Relaxed surfaces of Ac2S3 (I-42d)

Miller indices refer to the conventional cell with roughly a = 9.0 Å, c = 27.0 Å. A slab's termination, or an adsorbate's site, needn't be the most stable one. Unless it was free, the lattice is the bulk crystal's, which may come from another functional.

A (001) slab (16 Ac and 24 S atoms), relaxed in r2SCAN:
40
Lattice="9.0474 0 0 0 9.0474 0 0 0 28.4005" pbc="T T F"
S 8.486 2.864 8.014
S 0.561 6.184 8.014
Ac 2.144 3.767 8.417
Ac 6.903 5.28 8.417
S 5.04 2.846 9.114
S 4.008 6.202 9.114
Ac 4.524 0 9.907
S 1.713 0.693 10.246
S 7.334 8.354 10.246
Ac 8.019 2.168 10.765
Ac 1.028 6.88 10.765
S 1.662 3.927 11.251
S 7.385 5.12 11.251
Ac 4.524 4.524 11.793
S 5.158 1.602 12.406
S 3.889 7.446 12.406
Ac 2.156 1.3 13.178
Ac 6.891 7.747 13.178
S 8.316 1.504 13.783
S 0.732 7.544 13.783
S 3.02 3.792 14.617
S 6.028 5.255 14.617
Ac 5.824 2.367 15.223
Ac 3.223 6.68 15.223
S 2.922 0.635 15.995
S 6.125 8.413 15.995
Ac 0 0 16.607
S 8.451 2.862 17.15
S 0.596 6.186 17.15
Ac 2.356 3.495 17.635
Ac 6.691 5.552 17.635
S 5.217 2.811 18.155
S 3.831 6.237 18.155
Ac 4.524 0 18.494
S 1.678 0.516 19.286
S 7.369 8.531 19.286
Ac 8.291 2.38 19.983
Ac 0.756 6.668 19.983
S 1.66 3.963 20.387
S 7.387 5.085 20.387

A (101) slab (32 Ac and 48 S atoms), relaxed in r2SCAN with the first 39 atoms held:
80
Lattice="9.0474 0 0 -4.5237 14.2362 0 0 0 32.147" pbc="T T F"
Ac 2.173 0.048 12.235
S 3.779 8.734 12.219
S -1.595 6.325 12.303
S 0.64 13.451 12.278
Ac 3.434 11.755 12.413
S 2.928 2.95 12.522
S 0.64 10.059 12.547
S 8.303 0.54 12.606
Ac -2.351 9.226 12.591
Ac 4.524 5.644 12.75
S 1.595 5.918 13.517
Ac 5.813 1.67 13.898
S -2.872 11.739 14.094
Ac 0 12.044 14.895
S -0.663 3.233 14.971
S 5.269 7.79 15.036
Ac 2.351 8.407 15.036
S 3.038 0.662 15.066
S 5.187 4.217 15.3
Ac -1.29 6.11 15.386
S 2.872 11.318 15.351
S -0.64 9.045 15.573
Ac 2.262 3.546 15.669
S 6.009 0.189 16.478
Ac 5.613 10.318 16.702
S 1.485 6.21 16.925
Ac 6.786 2.853 17.735
S -0.64 11.59 17.831
Ac 3.234 0.289 18.018
S 0.663 2.183 18.103
S 2.872 9.318 18.053
S -1.485 5.737 18.338
S 3.861 3.167 18.433
Ac 2.351 12.229 18.368
S -3.779 12.845 18.368
Ac 0 8.592 18.509
S 6.176 8.896 19.31
Ac 1.29 4.729 19.506
S 6.119 0.482 19.887
S 5.696 3.239 7.982
Ac -3.556 13.236 8.496
S 1.801 9.482 8.559
S 3.672 0.056 9.143
Ac 6.758 5.747 9.296
Ac 3.116 3.254 9.35
S 2.905 12.581 9.391
S 0.544 4.958 9.46
S 0.544 1.517 9.636
Ac 6.526 1.028 9.806
S -1.474 8.618 9.759
Ac 0.102 11.272 9.814
S 3.925 5.981 9.918
Ac 1.414 7.64 10.57
S -2.93 11.727 10.753
S 6.128 3.397 11.444
Ac 0.001 3.681 12.073
Ac 0.013 0.753 20.63
S 3.76 5.944 20.709
Ac -2.226 11.33 20.814
S 7.529 3.459 20.938
Ac 3.411 9.024 21.027
S 0.7 10.595 20.956
S 2.928 0.042 21.138
Ac 6.639 6.424 21.166
S 0.585 7.157 21.17
S 3.914 11.989 21.273
Ac 4.527 2.828 21.363
S 1.688 3.098 22.469
S 6.125 8.955 22.615
Ac 1.515 13.077 22.573
Ac 2.53 5.884 23.446
S 5.323 4.848 23.521
S 8.573 0.432 23.645
Ac -0.197 8.964 23.574
S 5.146 1.355 23.897
Ac 7.755 3.342 23.855
S 2.634 8.729 23.877
S -0.92 11.943 23.906
Ac 2.444 0.338 23.967
S -0.235 6 24.463

A (001) slab (32 Ac and 48 S atoms), relaxed in r2SCAN with the first 44 atoms held:
80
Lattice="9.0474 0 0 0 9.0474 0 0 0 41.8989" pbc="T T F"
S 8.303 1.485 13.751
S 0.745 7.562 13.751
S 3.038 3.779 14.649
S 6.009 5.269 14.649
Ac 5.813 2.351 15.233
Ac 3.234 6.697 15.233
S 2.928 0.64 16.01
S 6.119 8.407 16.01
Ac 0 0 16.512
S 8.385 2.872 17.056
S 0.663 6.176 17.056
Ac 2.262 3.434 17.575
Ac 6.786 5.613 17.575
S 5.187 2.872 18.094
S 3.861 6.176 18.094
Ac 4.524 0 18.637
S 1.595 0.64 19.14
S 7.452 8.407 19.14
Ac 7.758 2.351 19.916
Ac 1.29 6.697 19.916
S 1.485 3.779 20.501
S 7.562 5.269 20.501
S 5.269 1.485 21.398
S 3.779 7.562 21.398
Ac 2.351 1.29 21.983
Ac 6.697 7.758 21.983
S 8.407 1.595 22.759
S 0.64 7.452 22.759
Ac 0 4.524 23.262
S 2.872 3.861 23.805
S 6.176 5.187 23.805
Ac 5.613 2.262 24.324
Ac 3.434 6.786 24.324
S 2.872 0.663 24.843
S 6.176 8.385 24.843
Ac 0 0 25.386
S 8.407 2.928 25.889
S 0.64 6.119 25.889
Ac 2.351 3.234 26.666
Ac 6.697 5.813 26.666
S 5.269 3.038 27.25
S 3.779 6.009 27.25
S 1.485 0.745 28.148
S 7.562 8.303 28.148
S 8.487 2.865 8.003
S 0.56 6.182 8.003
Ac 2.144 3.767 8.413
Ac 6.904 5.281 8.413
S 5.038 2.847 9.106
S 4.009 6.2 9.106
Ac 4.524 0 9.895
S 1.714 0.698 10.236
S 7.333 8.349 10.236
Ac 8.016 2.164 10.752
Ac 1.031 6.883 10.752
S 1.664 3.93 11.251
S 7.383 5.117 11.251
Ac 4.524 4.524 11.79
S 5.154 1.602 12.391
S 3.893 7.445 12.391
Ac 2.167 1.303 13.167
Ac 6.881 7.745 13.167
Ac 7.745 2.167 28.732
Ac 1.303 6.881 28.732
S 1.602 3.893 29.507
S 7.445 5.154 29.507
Ac 4.524 4.524 30.109
S 5.117 1.664 30.648
S 3.93 7.383 30.648
Ac 2.164 1.031 31.147
Ac 6.883 8.016 31.147
S 8.349 1.714 31.663
S 0.698 7.333 31.663
Ac 0 4.524 32.004
S 2.847 4.009 32.793
S 6.2 5.038 32.793
Ac 5.281 2.144 33.486
Ac 3.767 6.904 33.486
S 2.865 0.56 33.896
S 6.182 8.487 33.896
